Relaxed point defects in Cu6GeSi2S9 (Cc)

Each is one defect in a periodic cell, named by the atoms that it adds and removes. Nearby atoms may have rearranged, and its site needn't be the most stable one. Unless it was free, the lattice is the bulk crystal's, which may come from another functional.

Ge in place of one Cu atom (Cu35Ge7S54Si12, charge +1), loosely relaxed in r2SCAN:
108
Lattice="-9.5217 5.5683 0.0095 -9.5217 -5.5683 0.0095 0.2939 0 18.0368" pbc="T T T"
S -6.358 0.833 0.068
Ge -10.659 1.009 0.528
Ge -16.937 0.913 0.632
Ge -4.184 0.92 0.648
Cu -10.557 -2.744 0.749
Cu -13.639 -0.936 0.727
Cu -7.32 2.784 0.732
Cu -10.405 4.627 0.722
Cu -13.658 2.927 0.788
Ge -7.592 -1.075 1.073
S -10.394 0.855 2.902
S -10.41 -2.603 3.003
S -13.518 -0.908 3.021
S -16.758 0.862 2.965
S -4.021 0.898 3.002
S -7.26 2.956 3.011
S -10.349 4.654 3.018
S -13.568 2.942 3.055
S -7.036 -0.895 3.398
Si -11.5 -0.903 3.63
Si -8.344 4.644 3.648
Cu -14.545 0.993 3.749
Cu -1.813 1.011 3.74
Cu -8.251 -2.825 3.769
Si -4.98 -0.907 3.799
Cu -8.226 1.043 3.766
Cu -11.372 2.749 3.753
Cu -5.08 2.797 3.757
S -11.431 -0.839 5.863
S -8.261 4.726 5.873
S -8.263 -2.895 6.04
S -4.979 -0.826 6.004
S -14.535 0.934 6.022
S -1.826 0.94 6.018
S -11.444 2.677 6.02
S -5.102 2.683 6.017
S -8.177 0.938 6.057
Si -9.333 -4.602 6.627
Si -12.512 0.968 6.61
Si -6.149 0.98 6.65
Cu -12.421 -2.742 6.734
Cu -6.051 -2.742 6.744
Cu -15.611 -0.952 6.734
Cu -9.259 -0.958 6.739
Cu -9.25 2.828 6.74
Cu -2.824 -0.947 6.817
S -9.246 -4.666 8.841
S -12.429 0.889 8.827
S -6.073 0.903 8.86
S -12.467 -2.76 8.984
S -6.105 -2.762 8.99
S -15.71 -0.967 8.991
S -9.341 -0.973 8.998
S -9.286 2.812 8.984
S -2.975 -0.979 9.054
Ge -13.596 -0.973 9.595
Ge -7.224 -0.974 9.611
Ge -10.377 4.603 9.641
Cu -10.288 0.936 9.718
Cu -10.325 -2.853 9.751
Cu -16.632 0.937 9.755
Cu -3.928 0.938 9.753
Cu -13.489 2.695 9.779
Cu -7.151 2.717 9.76
S -13.556 -0.877 11.948
S -10.366 -2.948 12.021
S -7.163 -0.863 11.963
S -16.642 0.92 12.035
S -10.289 0.926 12.001
S -3.935 0.917 12.04
S -7.196 2.642 12.03
S -10.33 4.693 11.997
S -13.548 2.628 12.056
Cu -11.351 -0.984 12.624
Si -14.628 0.924 12.632
Si -8.27 0.935 12.599
Si -1.913 0.921 12.624
Cu -8.173 -2.768 12.749
Cu -4.962 -0.98 12.762
Cu -11.35 2.788 12.77
Cu -5.01 2.785 12.779
Cu -8.133 4.596 12.759
S -8.258 0.827 14.834
S -11.454 -0.932 14.876
S -14.609 0.839 14.892
S -1.868 0.84 14.876
S -8.282 -2.657 15.008
S -4.967 -0.926 15.05
S -11.414 2.874 15.04
S -8.151 4.646 15.034
S -5.118 2.842 15.057
Si -9.435 -0.948 15.44
Si -15.657 -0.975 15.618
Si -2.934 -0.966 15.602
Cu -9.212 -4.602 15.737
Cu -12.423 -2.813 15.716
Cu -12.44 0.945 15.742
Cu -9.206 2.76 15.703
Cu -6.087 -2.77 15.753
Cu -6.098 0.912 15.815
S -9.498 -0.889 17.601
S -2.762 -0.898 17.838
S -15.508 -0.925 17.854
S -9.221 -4.58 18.008
S -12.404 -2.828 17.976
S -5.977 -2.827 18.016
S -12.49 1.009 18.009
S -9.164 2.745 17.956

Ge in place of one Si atom (Cu36Ge7S54Si11, charge -2), loosely relaxed in r2SCAN:
108
Lattice="-9.5217 5.5683 0.0095 -9.5217 -5.5683 0.0095 0.2939 0 18.0368" pbc="T T T"
S -12.679 0.949 0.059
Ge -4.239 0.948 0.587
Ge -16.893 0.951 0.619
Ge -10.548 0.961 0.632
Cu -7.303 2.804 0.559
Cu -10.48 -2.725 0.743
Cu -7.282 -0.953 0.735
Cu -10.446 4.618 0.703
Cu -13.623 -0.969 0.764
Cu -13.655 2.854 0.772
S -7.246 2.798 2.801
S -16.8 0.808 2.919
S -4.099 0.814 2.913
S -10.464 -2.635 3.005
S -7.227 -0.981 3.009
S -10.449 0.85 2.978
S -13.656 2.915 3.039
S -10.347 4.596 2.972
S -13.578 -0.954 3.051
Si -8.292 4.483 3.528
Si -11.551 -0.952 3.641
Si -5.218 -0.952 3.637
Cu -8.213 0.948 3.737
Cu -14.612 0.963 3.745
Cu -1.859 0.952 3.653
Cu -5.133 2.699 3.722
Cu -8.283 -2.874 3.809
Cu -11.453 2.767 3.752
S -8.132 4.512 5.603
S -5.185 -0.887 5.865
S -11.494 -0.827 5.871
S -2.08 0.993 5.858
S -8.371 -2.964 6.031
S -14.574 0.95 6.029
S -8.26 0.867 6.02
S -5.172 2.639 5.99
S -11.497 2.729 6.021
Si -6.237 0.941 6.575
Si -12.548 1.007 6.584
Cu -6.229 -2.791 6.739
Cu -12.498 -2.731 6.737
Cu -9.319 -1.062 6.741
Cu -15.616 -0.967 6.683
Cu -2.987 -0.887 6.696
Cu -9.269 2.809 6.663
Ge -9.484 -4.882 6.84
S -12.431 0.944 8.811
S -6.105 0.907 8.809
S -9.294 2.941 8.942
S -12.503 -2.713 8.986
S -6.093 -2.738 8.997
S -15.732 -0.913 8.959
S -9.387 -0.911 9.017
S -2.921 -0.897 8.988
S -9.281 -4.42 9.516
Ge -7.253 -0.961 9.583
Ge -13.615 -0.91 9.576
Cu -3.949 0.96 9.729
Cu -10.262 1.056 9.695
Cu -13.442 2.798 9.748
Cu -7.161 2.752 9.715
Ge -10.322 4.776 9.7
Cu -16.588 0.964 9.833
Cu -10.498 -2.61 9.996
S -13.536 -0.844 11.98
S -7.169 -0.848 11.963
S -10.28 0.948 12.012
S -3.921 0.943 12.034
S -13.536 2.648 12.04
S -7.205 2.656 12.01
S -16.586 0.934 12.122
S -10.378 4.695 12.084
S -10.426 -2.843 12.268
Si -8.262 0.942 12.613
Cu -4.961 -0.957 12.733
Si -14.576 0.943 12.688
Si -1.914 0.946 12.693
Cu -5.019 2.808 12.747
Cu -8.162 -2.756 12.77
Cu -11.39 -0.853 12.831
Cu -11.38 2.779 12.799
Cu -8.148 4.61 12.763
S -14.493 0.842 14.931
S -8.178 0.839 14.856
S -1.848 0.824 14.928
S -8.184 -2.668 15.048
S -4.92 -0.953 15.017
S -5.008 2.897 15.014
S -8.084 4.65 15.047
S -11.28 -0.904 15.11
S -11.372 2.87 15.063
Si -15.582 -0.959 15.632
Si -9.245 -0.957 15.637
Si -2.908 -0.985 15.636
Cu -5.998 0.953 15.676
Cu -9.151 2.75 15.697
Cu -9.171 -4.601 15.762
Cu -12.346 -2.813 15.768
Cu -5.989 -2.821 15.759
Cu -12.351 0.969 15.846
S -15.464 -0.918 17.833
S -2.788 -0.918 17.84
S -9.128 -0.906 17.85
S -6.036 0.895 17.926
S -9.185 2.743 17.944
S -9.198 -4.609 18.02
S -12.339 -2.831 18.011
S -5.975 -2.824 18.001

Ge in place of one Si atom (Cu36Ge7S54Si11, charge -1, atomic moments summing to 0.7 μB), relaxed in r2SCAN:
108
Lattice="-9.5217 5.5683 0.0095 -9.5217 -5.5683 0.0095 0.2939 0 18.0368" pbc="T T T"
S -12.677 0.958 0.014
Ge -16.897 0.949 0.615
Ge -10.554 0.96 0.616
Ge -4.224 0.954 0.585
Cu -7.297 2.817 0.62
Cu -10.475 -2.721 0.748
Cu -13.62 -0.949 0.749
Cu -7.279 -0.95 0.725
Cu -10.451 4.621 0.731
Cu -13.653 2.851 0.765
S -16.805 0.813 2.934
S -4.099 0.829 2.921
S -7.271 2.837 2.873
S -10.477 -2.643 3.018
S -13.584 -0.951 3.041
S -7.226 -0.943 3.003
S -10.463 0.846 2.967
S -13.658 2.915 3.038
S -10.371 4.617 3.008
Si -11.56 -0.95 3.635
Si -5.213 -0.944 3.619
Si -8.326 4.523 3.568
Cu -8.273 -2.842 3.746
Cu -14.614 0.962 3.747
Cu -8.245 0.961 3.739
Cu -1.889 0.958 3.72
Cu -5.136 2.714 3.731
Cu -11.458 2.763 3.76
S -8.176 4.559 5.687
S -5.154 -0.853 5.854
S -11.497 -0.832 5.874
S -8.306 -2.822 5.979
S -14.58 0.946 6.032
S -8.245 0.915 6.019
S -2.014 0.969 5.955
S -11.501 2.707 6.03
S -5.155 2.651 5.999
Si -12.557 0.989 6.601
Si -6.224 0.953 6.589
Ge -9.383 -4.679 6.702
Cu -6.163 -2.754 6.736
Cu -15.621 -0.97 6.708
Cu -9.321 -0.971 6.749
Cu -2.975 -0.919 6.73
Cu -9.287 2.824 6.696
Cu -12.494 -2.735 6.75
S -12.447 0.926 8.827
S -6.111 0.902 8.819
S -6.136 -2.759 8.992
S -12.501 -2.726 8.998
S -15.729 -0.928 8.981
S -9.381 -0.928 9.016
S -2.981 -0.937 9.011
S -9.305 2.891 8.964
S -9.33 -4.541 9.234
Ge -7.254 -0.965 9.595
Ge -13.614 -0.93 9.597
Cu -10.283 1.015 9.729
Cu -3.962 0.956 9.738
Cu -7.16 2.74 9.738
Ge -10.389 4.683 9.694
Cu -16.664 0.948 9.814
Cu -13.502 2.752 9.757
Cu -10.431 -2.707 9.918
S -13.521 -0.85 11.975
S -7.157 -0.85 11.963
S -10.274 0.932 12.031
S -3.92 0.934 12.038
S -13.542 2.644 12.042
S -7.194 2.646 12.024
S -16.603 0.927 12.094
S -10.357 4.694 12.055
S -10.377 -2.893 12.177
Si -8.255 0.936 12.628
Si -14.588 0.936 12.671
Si -1.91 0.939 12.678
Cu -8.141 -2.753 12.778
Cu -4.957 -0.961 12.752
Cu -11.347 -0.918 12.792
Cu -11.37 2.779 12.785
Cu -5.005 2.808 12.752
Cu -8.134 4.599 12.768
S -14.51 0.839 14.91
S -8.178 0.84 14.87
S -1.839 0.829 14.913
S -8.185 -2.672 15.048
S -4.922 -0.947 15.033
S -5.005 2.9 15.018
S -11.276 -0.921 15.074
S -11.363 2.88 15.051
S -8.092 4.642 15.051
Si -15.588 -0.962 15.631
Si -9.247 -0.961 15.631
Si -2.905 -0.98 15.631
Cu -5.994 0.962 15.691
Cu -9.156 2.749 15.733
Cu -9.169 -4.603 15.766
Cu -12.341 -2.815 15.769
Cu -5.989 -2.822 15.761
Cu -12.347 0.965 15.789
S -15.468 -0.915 17.839
S -9.128 -0.906 17.848
S -2.785 -0.912 17.844
S -9.203 -4.613 18.028
S -12.333 -2.821 18.016
S -5.978 -2.825 18.005
S -6.029 0.917 17.952
S -9.175 2.748 17.98
